Relaxed structures from a DFT study of a free-standing (011) film of 8 cation layers cut from polar orthorhombic (Pca21) Hf0.5Zr0.5O2; polar axis c, Hf and Zr in alternate planes, with 1 H2O taken up on each face per 37 Å² cell

They can include metastable forms, forms that only their symmetry keeps from distorting, and reference structures, such as a clean host or a free molecule. Many lattices were held, and may come from another functional. Learned potentials proposed many of the starting structures, and made any amorphous part.

A film (4 H, 8 Hf, 34 O and 8 Zr atoms), relaxed in r2SCAN+rVV10:
54
Lattice="5.2481 0 0 0.0182 7.1418 0 0 0 31.4" pbc="T T F"
H 4.147 6.991 7.017
O 4.67 6.435 7.601
H 3.671 5.069 8.597
O 1.43 1.708 9.154
O 4.134 1.704 9.152
Hf 0.169 0.073 9.291
O 3.615 4.488 9.381
O 0.989 5.243 9.503
Zr 0.197 3.317 9.655
Hf 2.855 1.621 10.784
O 4.054 6.881 10.781
O 1.421 0.069 11.083
Zr 2.479 5.361 11.056
O 1.703 3.336 11.233
O 4.424 2.927 11.324
O 3.799 5.114 12.686
O 3.305 1.093 12.83
O 1.201 5.357 12.816
Zr 5.087 7.029 12.792
Hf 0.151 3.563 13.029
O 0.717 1.588 13.329
O 4.112 3.344 14.541
O 1.519 3.581 14.626
Hf 2.803 5.203 14.586
Zr 2.489 1.697 14.651
O 4.487 6.519 14.694
O 1.838 6.891 15.086
O 3.754 1.543 16.296
O 1.148 1.778 16.419
O 3.321 4.678 16.499
Hf 0.101 7.133 16.493
Zr 5.081 3.393 16.552
O 0.691 5.171 16.851
O 3.991 6.905 18.043
O 1.337 0.033 18.246
Hf 2.704 1.62 18.178
Zr 2.383 5.33 18.214
O 4.433 2.822 18.387
O 1.72 3.335 18.604
O 3.783 5.044 19.726
Zr 4.971 6.986 20.03
O 3.218 1.061 20.096
O 1.178 5.353 20.061
Hf 0.083 3.501 20.231
O 0.651 1.547 20.585
Hf 2.744 5.113 21.515
O 3.857 3.325 21.617
O 4.345 6.359 21.821
Zr 2.395 1.791 21.905
O 1.381 3.589 21.891
O 1.746 6.762 22.362
H 0.781 6.63 22.496
O 2.87 1.692 23.796
H 2.791 0.938 24.383

A film (4 H, 8 Hf, 34 O and 8 Zr atoms), relaxed in r2SCAN+rVV10:
54
Lattice="5.2481 0 0 0.0182 7.1418 0 0 0 31.1" pbc="T T F"
H 4.088 7.01 6.995
O 4.614 6.449 7.569
H 3.627 5.085 8.553
O 1.387 1.718 9.115
O 4.091 1.714 9.115
Hf 0.125 0.081 9.258
O 3.571 4.501 9.335
O 0.946 5.253 9.462
Zr 0.154 3.329 9.61
Hf 2.812 1.626 10.745
O 4.015 6.893 10.749
O 1.383 0.08 11.045
Zr 2.441 5.374 11.016
O 1.648 3.342 11.195
O 4.362 2.953 11.278
O 3.746 5.139 12.654
O 3.265 1.093 12.802
O 1.151 5.365 12.756
Zr 5.048 7.038 12.783
Hf 0.098 3.588 12.961
O 0.669 1.62 13.288
O 4.022 3.35 14.464
Zr 2.435 1.725 14.61
O 1.432 3.622 14.605
Hf 2.758 5.235 14.574
O 4.481 6.477 14.68
O 1.776 6.92 15.013
O 3.751 1.473 16.215
O 1.151 1.809 16.394
Zr 5.067 3.452 16.374
O 3.295 4.734 16.474
Hf 0.132 7.122 16.498
O 0.713 5.162 16.865
Hf 2.744 1.648 18.089
O 4.027 6.889 18.122
O 1.448 0.007 18.15
O 4.455 2.908 18.16
Zr 2.395 5.251 18.316
O 1.716 3.305 18.693
O 3.896 4.868 19.822
O 3.635 1.55 19.959
Zr 4.91 6.829 20.036
Hf 5.162 3.105 20.187
O 1.282 5.523 20.211
O 0.889 1.225 20.532
O 1.351 3.377 21.635
O 3.644 6.781 21.61
Hf 2.683 4.908 21.694
Zr 2.522 1.647 21.805
O 3.908 3.258 21.878
O 2.018 0.986 23.536
O 2.136 5.406 23.534
H 2.07 0.062 23.852
H 1.596 4.856 24.105

A film (4 H, 8 Hf, 34 O and 8 Zr atoms), relaxed in r2SCAN+rVV10:
54
Lattice="5.2481 0 0 0.0182 7.1418 0 0 0 31.7" pbc="T T F"
H 0.326 6.174 7.019
O 5.199 6.788 7.646
H 3.023 4.374 8.904
Hf 0.17 0.088 9.532
O 4.108 1.711 9.459
O 1.415 1.755 9.475
O 3.603 4.519 9.657
O 0.984 5.212 9.802
Zr 0.165 3.305 9.988
O 4.018 6.866 11.049
Hf 2.834 1.617 11.095
O 1.374 0.073 11.345
Zr 2.455 5.381 11.366
O 1.687 3.34 11.566
O 4.41 2.895 11.66
O 3.803 5.109 12.972
O 3.267 1.053 13.127
O 1.205 5.38 13.124
Zr 5.062 7.032 13.063
Hf 0.156 3.568 13.338
O 0.695 1.577 13.641
O 4.102 3.337 14.835
O 1.515 3.581 14.927
Hf 2.805 5.204 14.884
Zr 2.476 1.69 14.956
O 4.491 6.511 14.982
O 1.846 6.884 15.416
O 3.745 1.54 16.595
O 1.138 1.776 16.716
O 3.31 4.672 16.796
Hf 0.092 7.127 16.788
Zr 5.069 3.388 16.854
O 0.676 5.166 17.157
O 3.978 6.901 18.338
O 1.323 0.031 18.545
Hf 2.693 1.615 18.477
Zr 2.372 5.327 18.512
O 4.423 2.815 18.687
O 1.71 3.331 18.902
O 3.773 5.039 20.023
Zr 4.959 6.983 20.325
O 3.206 1.056 20.394
O 1.169 5.35 20.36
Hf 0.074 3.497 20.531
O 0.64 1.542 20.885
Hf 2.733 5.109 21.812
O 3.847 3.321 21.914
O 4.335 6.355 22.116
Zr 2.386 1.786 22.204
O 1.371 3.585 22.191
O 1.737 6.757 22.665
H 0.771 6.626 22.794
O 2.869 1.686 24.093
H 2.783 0.935 24.681

A film (4 H, 8 Hf, 34 O and 8 Zr atoms), relaxed in r2SCAN+rVV10:
54
Lattice="5.2481 0 0 0.0182 7.1418 0 0 0 31" pbc="T T F"
H 4.633 6.585 6.998
O 5.133 0.084 7.491
H 4.221 1.444 8.194
O 4.124 2.071 8.946
O 1.811 4.985 9.045
O 1.51 1.478 9.235
O 4.572 5.027 9.239
Hf 0.67 6.678 9.285
Zr 0.603 3.306 9.48
Hf 3.076 1.505 10.721
Zr 3.186 5.065 10.689
O 4.646 7.081 10.834
O 2.104 6.818 10.878
O 2.023 3.313 11.006
O 4.596 3.205 11.074
O 3.612 1.416 12.743
O 3.799 5.154 12.707
O 1.11 5.156 12.83
O 0.997 1.579 12.913
Zr 0.032 6.946 12.922
Hf 0.105 3.409 12.973
Hf 2.635 5.168 14.423
Zr 2.54 1.53 14.504
O 4.101 3.344 14.557
O 1.544 3.399 14.612
O 1.531 6.883 14.618
O 4.163 6.873 14.615
O 3.458 1.466 16.399
O 0.821 1.593 16.38
Zr 5.025 3.332 16.411
O 3.4 5.192 16.354
O 0.751 5.091 16.526
Hf 5.04 6.922 16.545
O 1.437 6.945 17.949
O 3.865 3.333 18.077
Zr 2.339 5.129 18.127
Hf 2.375 1.561 18.164
O 1.253 3.307 18.296
O 3.931 6.89 18.316
Hf 5.008 3.336 19.844
O 0.697 5.272 19.815
O 0.677 1.406 19.857
O 3.356 1.824 20.091
O 3.369 4.784 20.147
Zr 4.69 6.908 20.257
O 0.966 3.364 21.543
Hf 1.959 5.224 21.632
O 3.234 6.879 21.606
Zr 1.97 1.431 21.671
O 0.747 6.872 21.919
O 2.822 2.092 23.266
O 2.63 4.74 23.436
H 2.804 3.007 23.615
H 3.144 5.32 24.002
